Relaxed structures: P63/mmc PdTe(10-10) on Pm-3m FeNi3(110)

3 cells of PdTe(10-10) on 4 of FeNi3(110), with [1-21-3] along [001]; the film is strained by +0.3% and −3.0% in the plane and +2.2% along its normal. The learned potential PET-MAD placed the film on the substrate, for up to three pairs of terminations. DFT then relaxed up to 6 Å on each side of the interface, with the rest of the substrate held and the rest of the film rigid, and the same atoms of each slab alone.

The interface (20 Fe, 60 Ni, 24 Pd and 24 Te atoms), relaxed in r2SCAN+rVV10:
128
Lattice="7.0092 0 0 0 9.9125 0 0 0 40.32" pbc="T T F"
Ni 1.752 1.239 7.067
Ni 5.257 1.239 7.067
Ni 1.752 3.717 7.067
Ni 5.257 3.717 7.067
Ni 1.752 6.195 7.067
Ni 5.257 6.195 7.067
Ni 1.752 8.674 7.067
Ni 5.257 8.674 7.067
Fe 0 0 8.306
Fe 3.505 0 8.306
Ni 0 2.478 8.306
Ni 3.505 2.478 8.306
Fe 0 4.956 8.306
Fe 3.505 4.956 8.306
Ni 0 7.434 8.306
Ni 3.505 7.434 8.306
Ni 1.752 1.239 9.545
Ni 5.257 1.239 9.545
Ni 1.752 3.717 9.545
Ni 5.257 3.717 9.545
Ni 1.752 6.195 9.545
Ni 5.257 6.195 9.545
Ni 1.752 8.674 9.545
Ni 5.257 8.674 9.545
Ni 0 0 10.784
Ni 3.505 0 10.784
Fe 0 2.478 10.784
Fe 3.505 2.478 10.784
Ni 0 4.956 10.784
Ni 3.505 4.956 10.784
Fe 0 7.434 10.784
Fe 3.505 7.434 10.784
Ni 1.752 1.239 12.023
Ni 5.257 1.239 12.023
Ni 1.752 3.717 12.023
Ni 5.257 3.717 12.023
Ni 1.752 6.195 12.023
Ni 5.257 6.195 12.023
Ni 1.752 8.674 12.023
Ni 5.257 8.674 12.023
Ni -0.001 2.48 13.254
Ni 3.506 2.479 13.257
Fe 0.001 4.959 13.259
Fe 3.505 4.96 13.261
Ni -0.001 7.434 13.263
Ni 3.505 7.434 13.266
Fe 0.001 9.911 13.259
Fe 3.503 9.911 13.256
Ni 1.753 1.236 14.479
Ni 5.258 1.236 14.481
Ni 1.757 3.723 14.491
Ni 5.257 3.726 14.491
Ni 1.753 6.198 14.502
Ni 5.255 6.198 14.504
Ni 1.751 8.672 14.499
Ni 5.256 8.673 14.5
Fe 0.003 2.478 15.722
Fe 3.507 2.474 15.732
Ni 0.003 4.96 15.736
Ni 3.509 4.964 15.744
Fe 7.002 7.436 15.744
Ni 3.507 9.909 15.723
Ni 7.003 9.911 15.734
Fe 3.507 7.441 15.759
Ni 1.76 1.238 16.941
Ni 5.255 1.254 16.941
Ni 1.779 3.7 16.956
Ni 5.254 3.725 16.972
Ni 1.755 6.203 16.977
Ni 5.253 6.195 16.995
Ni 1.742 8.676 16.98
Ni 5.244 8.682 16.984
Ni 0.064 2.464 18.132
Fe 3.454 0.084 18.178
Fe 7.002 0.107 18.195
Ni 3.505 2.445 18.193
Fe 0.062 4.909 18.161
Fe 3.479 4.92 18.216
Ni 6.991 7.449 18.203
Ni 3.477 7.427 18.265
Pd 1.682 8.868 19.645
Te 5.339 3.196 19.726
Pd 5.326 6.014 19.655
Te 5.198 8.791 19.748
Pd 1.782 3.535 19.763
Te 1.692 6.238 19.838
Pd 2.99 1.104 20.547
Pd 0.166 1.367 20.544
Pd 3.509 5.158 21.495
Te 1.365 9.562 22.193
Te 5.769 6.266 22.404
Te 3.387 2.756 22.496
Te 6.908 2.671 23.423
Te 4.716 9.301 23.527
Te 2.229 6.045 23.649
Pd 7.004 0.223 24.724
Pd 4.631 1.869 24.736
Pd 6.87 5.138 24.666
Pd 2.326 8.566 24.712
Pd 2.185 3.502 24.776
Pd 4.603 6.877 24.824
Te 2.276 1.067 25.997
Te 4.612 4.371 25.997
Te 6.949 7.675 25.997
Te 5.78 1.066 27.197
Te 1.108 4.37 27.197
Te 3.444 7.674 27.197
Pd 3.445 0.237 28.439
Pd 1.095 1.901 28.437
Pd 5.781 3.542 28.439
Pd 3.431 5.206 28.437
Pd 1.108 6.846 28.439
Pd 5.768 8.51 28.437
Te 3.437 2.722 29.632
Te 5.774 6.026 29.632
Te 1.101 9.33 29.632
Te 6.941 2.722 30.983
Te 2.268 6.026 30.983
Te 4.604 9.33 30.983
Pd 6.962 0.229 32.056
Pd 4.582 1.911 32.062
Pd 2.289 3.533 32.056
Pd 6.919 5.215 32.062
Pd 4.626 6.837 32.056
Pd 2.246 8.52 32.062
Te 2.268 1.07 33.309
Te 4.605 4.374 33.309
Te 6.941 7.678 33.309

The strained slab of P63/mmc PdTe(10-10) alone (24 Pd and 24 Te atoms), relaxed in r2SCAN+rVV10:
48
Lattice="7.0092 0 0 0 9.9125 0 0 0 26.88" pbc="T T F"
Te 5.805 1.049 6.772
Te 1.132 4.353 6.772
Te 3.468 7.658 6.772
Pd 3.46 0.195 7.983
Pd 1.14 1.904 7.984
Pd 5.796 3.499 7.983
Pd 3.477 5.208 7.984
Pd 1.124 6.803 7.983
Pd 5.813 8.512 7.984
Te 3.469 2.701 9.053
Te 5.805 6.006 9.053
Te 1.133 9.31 9.053
Te 6.974 2.702 10.428
Te 2.301 6.006 10.428
Te 4.637 9.311 10.428
Pd 6.984 0.22 11.576
Pd 4.626 1.881 11.574
Pd 2.311 3.525 11.576
Pd 6.963 5.185 11.574
Pd 4.648 6.829 11.576
Pd 2.29 8.489 11.574
Te 2.301 1.05 12.84
Te 4.637 4.354 12.84
Te 6.974 7.659 12.84
Te 5.806 1.049 14.04
Te 1.133 4.353 14.04
Te 3.469 7.657 14.04
Pd 3.47 0.221 15.282
Pd 1.12 1.885 15.281
Pd 5.806 3.525 15.282
Pd 3.457 5.189 15.281
Pd 1.133 6.829 15.282
Pd 5.793 8.493 15.281
Te 3.462 2.705 16.475
Te 5.799 6.009 16.475
Te 1.126 9.313 16.475
Te 6.966 2.705 17.826
Te 2.293 6.009 17.826
Te 4.629 9.313 17.826
Pd 6.987 0.212 18.9
Pd 4.608 1.894 18.905
Pd 2.314 3.516 18.9
Pd 6.944 5.199 18.905
Pd 4.651 6.821 18.9
Pd 2.271 8.503 18.905
Te 2.294 1.053 20.153
Te 4.63 4.357 20.153
Te 6.966 7.662 20.153

The interface (20 Fe, 60 Ni, 24 Pd and 24 Te atoms), relaxed in r2SCAN+rVV10:
128
Lattice="7.0092 0 0 0 9.9125 0 0 0 40.32" pbc="T T F"
Ni 0 0 7.167
Ni 3.505 0 7.167
Fe 0 2.478 7.167
Fe 3.505 2.478 7.167
Ni 0 4.956 7.167
Ni 3.505 4.956 7.167
Fe 0 7.434 7.167
Fe 3.505 7.434 7.167
Ni 1.752 1.239 8.406
Ni 5.257 1.239 8.406
Ni 1.752 3.717 8.406
Ni 5.257 3.717 8.406
Ni 1.752 6.195 8.406
Ni 5.257 6.195 8.406
Ni 1.752 8.674 8.406
Ni 5.257 8.674 8.406
Fe 0 0 9.645
Fe 3.505 0 9.645
Ni 0 2.478 9.645
Ni 3.505 2.478 9.645
Fe 0 4.956 9.645
Fe 3.505 4.956 9.645
Ni 0 7.434 9.645
Ni 3.505 7.434 9.645
Ni 1.752 1.239 10.884
Ni 5.257 1.239 10.884
Ni 1.752 3.717 10.884
Ni 5.257 3.717 10.884
Ni 1.752 6.195 10.884
Ni 5.257 6.195 10.884
Ni 1.752 8.674 10.884
Ni 5.257 8.674 10.884
Ni 0 0 12.123
Ni 3.505 0 12.123
Fe 0 2.478 12.123
Fe 3.505 2.478 12.123
Ni 0 4.956 12.123
Ni 3.505 4.956 12.123
Fe 0 7.434 12.123
Fe 3.505 7.434 12.123
Ni 1.752 1.24 13.354
Ni 5.256 1.24 13.356
Ni 1.752 3.72 13.367
Ni 5.258 3.72 13.366
Ni 1.752 6.193 13.366
Ni 5.258 6.192 13.369
Ni 1.753 8.672 13.357
Ni 5.258 8.672 13.355
Fe 0.001 -0.001 14.607
Fe 3.505 -0.001 14.592
Ni -0.001 2.485 14.585
Ni 3.507 2.484 14.602
Fe 0 4.958 14.634
Fe 3.505 4.957 14.604
Ni 0.003 7.43 14.588
Ni 3.505 7.429 14.603
Ni 1.765 1.244 15.806
Ni 5.246 1.244 15.816
Ni 1.762 3.722 15.849
Ni 5.248 3.724 15.848
Ni 1.764 6.192 15.85
Ni 1.767 8.668 15.819
Ni 5.244 8.668 15.81
Ni 5.246 6.194 15.856
Ni 3.509 0.006 17.05
Fe 0 2.474 17.013
Fe 7.008 7.44 17.022
Ni 0.004 9.908 17.027
Fe 3.511 2.461 17.131
Ni 0.002 4.96 17.103
Ni 3.507 4.955 17.075
Fe 3.506 7.455 17.145
Ni 1.762 1.188 18.227
Ni 5.271 1.201 18.244
Ni 5.24 8.72 18.235
Ni 1.735 3.701 18.335
Ni 5.274 3.683 18.346
Ni 1.748 6.241 18.345
Ni 5.267 6.216 18.343
Ni 1.776 8.716 18.254
Te 0.092 2.316 19.73
Te 6.974 7.637 19.731
Te 3.461 4.926 19.757
Pd 3.511 2.114 19.874
Pd 3.527 7.797 19.985
Pd 5.742 9.9 20.525
Pd 1.44 9.899 20.574
Pd 5.669 5.753 21.015
Pd 1.161 4.37 21.211
Te 3.611 0.228 21.909
Te 1.718 6.772 22.297
Te 5.858 3.467 22.367
Te 0.227 0.155 23.21
Te 2.59 3.448 23.402
Te 5.003 6.783 23.435
Pd 2.632 0.971 24.543
Pd 0.279 2.612 24.549
Pd 0.337 7.625 24.513
Pd 4.948 9.264 24.558
Pd 4.964 4.326 24.717
Pd 2.651 5.924 24.657
Te 4.981 1.823 25.845
Te 0.309 5.127 25.845
Te 2.645 8.431 25.845
Te 1.477 1.822 27.045
Te 3.813 5.126 27.045
Te 6.15 8.43 27.045
Pd 6.15 0.993 28.287
Pd 3.801 2.657 28.286
Pd 1.478 4.298 28.287
Pd 6.137 5.962 28.286
Pd 3.814 7.602 28.287
Pd 1.464 9.266 28.286
Te 3.807 0.174 29.48
Te 6.143 3.478 29.48
Te 1.47 6.782 29.48
Te 0.301 0.173 30.831
Te 2.637 3.478 30.831
Te 4.973 6.782 30.831
Pd 2.658 0.985 31.905
Pd 0.279 2.667 31.91
Pd 4.995 4.289 31.905
Pd 2.615 5.971 31.91
Pd 0.322 7.593 31.905
Pd 4.952 9.276 31.91
Te 4.974 1.826 33.158
Te 0.301 5.13 33.158
Te 2.638 8.434 33.158
